Relaxed structures: P-6m2 TaN(10-10) on R-3 Ba2BiSbO6(01-12)

4 cells of TaN(10-10) on 1 of Ba2BiSbO6(01-12), with [0001] along [01-1-1]; the film is strained by +4.4% and +3.5% in the plane and −1.4% along its normal. The learned potential PET-MAD placed the film on the substrate, for up to three pairs of terminations. DFT then relaxed up to 6 Å on each side of the interface, with the rest of the substrate held and the rest of the film rigid, and the same atoms of each slab alone.

The interface (10 Ba, 5 Bi, 20 N, 30 O, 5 Sb and 20 Ta atoms), relaxed in r2SCAN+rVV10:
90
Lattice="6.0145 0 0 0 6.0659 0 0 0 48" pbc="T T F"
O 3.022 2.835 7.175
Ba 5.654 2.922 7.355
O 1.27 4.339 8.988
Sb 2.796 3.008 9.067
O 4.297 4.401 9.128
Bi 5.813 6.025 9.082
O 1.352 1.627 9.325
O 4.296 1.657 9.432
O 2.744 3.295 11.055
Ba 2.797 6.058 11.094
Ba 5.823 3.034 11.194
O 5.887 5.795 11.223
O 4.312 1.25 13.088
O 1.102 1.538 13.059
Sb 5.859 0 13.276
Bi 2.852 3.033 13.276
O 4.602 4.528 13.493
O 1.392 4.816 13.464
O 5.863 0.288 15.253
Ba 2.887 0 15.405
Ba 5.876 3.033 15.418
O 2.9 2.745 15.57
O 4.161 4.571 17.33
O 1.357 4.283 17.359
Bi 5.911 0 17.547
Sb 2.904 3.033 17.547
O 4.451 1.783 17.735
O 1.647 1.495 17.764
O 2.907 3.321 19.524
Ba 2.92 0 19.689
Ba 5.946 3.033 19.676
O 5.959 5.778 19.84
O 4.415 1.25 21.63
O 1.205 1.538 21.6
Sb 5.963 0 21.818
Bi 2.955 3.033 21.818
O 4.706 4.528 22.035
O 1.496 4.816 22.006
O 5.97 0.244 23.909
Ba 6 3.049 23.913
Ba 2.991 0.016 24.013
O 2.958 2.805 24.023
O 1.527 4.426 25.771
O 4.412 4.439 25.763
O 4.458 1.728 26.045
Sb 2.978 3.067 25.998
Bi 5.986 0.058 26.078
O 1.521 1.703 26.066
Ba 5.987 3.129 27.78
O 2.983 3.295 28.002
Ta 2.98 3.334 29.949
N 1.442 1.837 30.076
N 4.519 1.837 30.077
N 1.454 4.85 30.084
N 4.508 4.85 30.084
Ta 2.981 0.314 30.729
Ta 5.988 0.322 30.744
Ta 5.988 3.366 30.917
N 1.539 0.32 32.43
N 4.423 0.32 32.43
N 1.365 3.353 32.566
N 4.596 3.353 32.566
Ta 2.981 1.852 33.268
Ta 5.988 1.853 33.324
Ta 2.981 4.854 33.273
Ta 5.988 4.855 33.325
N 1.477 1.838 34.962
N 4.484 1.838 34.962
N 1.477 4.871 34.962
N 4.484 4.871 34.962
Ta 2.981 0.322 35.796
Ta 5.988 0.322 35.796
Ta 2.981 3.354 35.796
Ta 5.988 3.354 35.796
N 1.472 0.321 37.454
N 4.479 0.321 37.454
N 1.472 3.353 37.454
N 4.479 3.353 37.454
Ta 2.986 1.842 38.303
Ta 5.994 1.842 38.303
Ta 2.986 4.875 38.303
Ta 5.994 4.875 38.303
N 1.478 1.841 39.985
N 4.486 1.841 39.985
N 1.478 4.874 39.985
N 4.486 4.874 39.985
Ta 2.982 0.324 40.721
Ta 5.99 0.324 40.721
Ta 2.982 3.357 40.721
Ta 5.99 3.357 40.721

The slab of R-3 Ba2BiSbO6(01-12) alone (10 Ba, 5 Bi, 30 O and 5 Sb atoms), relaxed in r2SCAN+rVV10:
50
Lattice="6.0145 0 0 0 6.0659 0 0 0 34.56" pbc="T T F"
O 3.022 2.835 6.907
Ba 5.654 2.922 7.088
O 1.27 4.339 8.721
Sb 2.796 3.008 8.8
Bi 5.813 6.025 8.814
O 4.297 4.401 8.861
O 1.352 1.627 9.057
O 4.296 1.657 9.164
O 2.744 3.295 10.788
Ba 2.797 6.058 10.827
Ba 5.823 3.034 10.926
O 5.887 5.795 10.956
O 4.312 1.25 12.82
O 1.102 1.538 12.791
Sb 5.859 0 13.008
Bi 2.852 3.033 13.008
O 4.602 4.528 13.226
O 1.392 4.816 13.197
O 5.863 0.288 14.986
Ba 2.887 0 15.137
Ba 5.876 3.033 15.15
O 2.9 2.745 15.302
O 1.357 4.283 17.091
O 4.161 4.571 17.062
Bi 5.911 0 17.279
Sb 2.904 3.033 17.279
O 1.647 1.495 17.496
O 4.451 1.783 17.467
O 2.907 3.321 19.256
Ba 2.92 0 19.421
Ba 5.946 3.033 19.408
O 5.959 5.778 19.573
O 1.205 1.538 21.333
O 4.415 1.25 21.362
Sb 5.963 0 21.55
Bi 2.955 3.033 21.55
O 1.496 4.816 21.738
O 4.706 4.528 21.767
O 6.008 0.243 23.618
Ba 6.004 3.037 23.627
Ba 2.976 0.011 23.733
O 2.857 2.794 23.762
O 4.43 4.432 25.379
O 1.479 4.426 25.526
Bi 5.958 0.045 25.749
O 4.471 1.696 25.653
Sb 2.95 3.062 25.746
O 1.443 1.71 25.849
Ba 5.815 3.137 27.46
O 3.21 3.227 27.631

The strained slab of P-6m2 TaN(10-10) alone (20 N and 20 Ta atoms), relaxed in r2SCAN+rVV10:
40
Lattice="6.0145 0 0 0 6.0659 0 0 0 24" pbc="T T F"
N 1.475 1.87 6.749
N 4.482 1.87 6.749
N 1.475 4.903 6.749
N 4.482 4.903 6.749
Ta 2.98 0.354 7.31
Ta 5.987 0.354 7.31
Ta 2.98 3.387 7.31
Ta 5.987 3.387 7.31
N 1.474 0.354 9.053
N 4.482 0.354 9.053
N 1.474 3.387 9.053
N 4.482 3.387 9.053
Ta 2.978 1.871 9.875
Ta 5.986 1.871 9.875
Ta 2.978 4.904 9.875
Ta 5.986 4.904 9.875
N 1.474 1.871 11.534
N 4.482 1.871 11.534
N 1.474 4.904 11.534
N 4.482 4.904 11.534
Ta 2.978 0.354 12.368
Ta 5.985 0.354 12.368
Ta 2.978 3.387 12.368
Ta 5.985 3.387 12.368
N 1.469 0.353 14.025
N 4.477 0.353 14.025
N 1.469 3.386 14.025
N 4.477 3.386 14.025
Ta 2.984 1.874 14.875
Ta 5.991 1.874 14.875
Ta 2.984 4.907 14.875
Ta 5.991 4.907 14.875
N 1.476 1.874 16.557
N 4.483 1.874 16.557
N 1.476 4.907 16.557
N 4.483 4.907 16.557
Ta 2.98 0.357 17.293
Ta 5.987 0.357 17.293
Ta 2.98 3.39 17.293
Ta 5.987 3.39 17.293

The interface (10 Ba, 5 Bi, 20 N, 30 O, 5 Sb and 20 Ta atoms), relaxed in r2SCAN+rVV10:
90
Lattice="6.0145 0 0 0 6.0659 0 0 0 48" pbc="T T F"
O 2.839 2.668 7.174
Ba 2.831 0.134 7.349
O 1.449 4.496 9.031
O 4.176 4.534 9.034
Sb 2.83 3.022 9.055
Bi 5.836 6.042 9.075
O 1.477 1.519 9.382
O 4.206 1.537 9.382
O 2.843 3.269 11.05
Ba 5.83 3.008 11.065
O 5.852 5.77 11.216
Ba 2.814 6.026 11.196
O 4.312 1.25 13.081
O 1.102 1.538 13.052
Sb 5.859 0 13.269
Bi 2.852 3.033 13.269
O 4.602 4.528 13.486
O 1.392 4.816 13.457
O 5.863 0.288 15.246
Ba 2.887 0 15.398
Ba 5.876 3.033 15.411
O 2.9 2.745 15.562
O 4.161 4.571 17.323
O 1.357 4.283 17.352
Bi 5.911 0 17.54
Sb 2.904 3.033 17.54
O 4.451 1.783 17.728
O 1.647 1.495 17.757
O 2.907 3.321 19.517
Ba 2.92 0 19.682
Ba 5.946 3.033 19.669
O 5.959 5.778 19.833
O 4.415 1.25 21.622
O 1.205 1.538 21.593
Sb 5.963 0 21.81
Bi 2.955 3.033 21.81
O 4.706 4.528 22.028
O 1.496 4.816 21.998
Ba 2.992 0.023 23.894
O 5.965 0.232 23.901
O 2.958 2.867 24.017
Ba 5.988 3.073 24.034
O 1.607 4.5 25.812
O 4.315 4.515 25.812
O 1.621 1.572 25.997
O 4.349 1.605 26.002
Sb 2.97 3.045 26.001
Bi 5.986 0.055 26.069
Ba 2.985 6.039 27.753
O 2.955 3.187 28.005
Ta 2.944 3.117 29.96
N 1.454 1.588 30.084
N 4.431 1.585 30.082
N 1.446 4.679 30.087
N 4.441 4.681 30.086
Ta 5.948 0.097 30.744
Ta 5.949 3.138 30.805
Ta 2.938 0.112 30.869
N 1.47 0.099 32.473
N 4.408 0.099 32.473
N 1.308 3.132 32.531
N 4.569 3.132 32.529
Ta 2.939 1.642 33.294
Ta 5.946 1.639 33.308
Ta 2.939 4.616 33.293
Ta 5.946 4.626 33.308
N 1.435 1.615 34.964
N 4.442 1.615 34.964
N 1.435 4.648 34.964
N 4.442 4.648 34.964
Ta 2.938 0.099 35.799
Ta 5.946 0.099 35.799
Ta 2.938 3.132 35.799
Ta 5.946 3.132 35.799
N 1.43 0.098 37.456
N 4.437 0.098 37.456
N 1.43 3.131 37.456
N 4.437 3.131 37.456
Ta 2.944 1.619 38.305
Ta 5.951 1.619 38.305
Ta 2.944 4.652 38.305
Ta 5.951 4.652 38.305
N 1.436 1.619 39.987
N 4.443 1.619 39.987
N 1.436 4.652 39.987
N 4.443 4.652 39.987
Ta 2.94 0.101 40.724
Ta 5.947 0.101 40.724
Ta 2.94 3.134 40.724
Ta 5.947 3.134 40.724

The slab of R-3 Ba2BiSbO6(01-12) alone (10 Ba, 5 Bi, 30 O and 5 Sb atoms), relaxed in r2SCAN+rVV10:
50
Lattice="6.0145 0 0 0 6.0659 0 0 0 34.56" pbc="T T F"
O 2.839 2.668 6.915
Ba 2.831 0.134 7.09
Sb 2.83 3.022 8.796
O 1.449 4.496 8.772
O 4.176 4.534 8.775
Bi 5.836 6.042 8.816
O 1.477 1.519 9.123
O 4.206 1.537 9.123
Ba 5.83 3.008 10.806
O 2.843 3.269 10.791
Ba 2.814 6.026 10.937
O 5.852 5.77 10.956
O 4.312 1.25 12.822
O 1.102 1.538 12.793
Sb 5.859 0 13.01
Bi 2.852 3.033 13.01
O 4.602 4.528 13.227
O 1.392 4.816 13.198
O 5.863 0.288 14.987
Ba 2.887 0 15.139
Ba 5.876 3.033 15.152
O 2.9 2.745 15.303
O 1.357 4.283 17.093
O 4.161 4.571 17.063
Bi 5.911 0 17.281
Sb 2.904 3.033 17.281
O 1.647 1.495 17.498
O 4.451 1.783 17.469
O 2.907 3.321 19.258
Ba 2.92 0 19.422
Ba 5.946 3.033 19.409
O 5.959 5.778 19.574
O 1.205 1.538 21.334
O 4.415 1.25 21.363
Sb 5.963 0 21.551
Bi 2.955 3.033 21.551
O 1.496 4.816 21.739
O 4.706 4.528 21.768
Ba 2.992 0.036 23.617
O 5.973 0.274 23.618
O 2.952 2.807 23.763
Ba 5.994 3.058 23.754
O 1.598 4.534 25.434
O 4.335 4.546 25.423
Bi 5.987 0.018 25.745
O 1.633 1.531 25.79
O 4.351 1.566 25.777
Sb 2.977 3.044 25.752
Ba 2.986 5.941 27.459
O 2.978 3.415 27.626
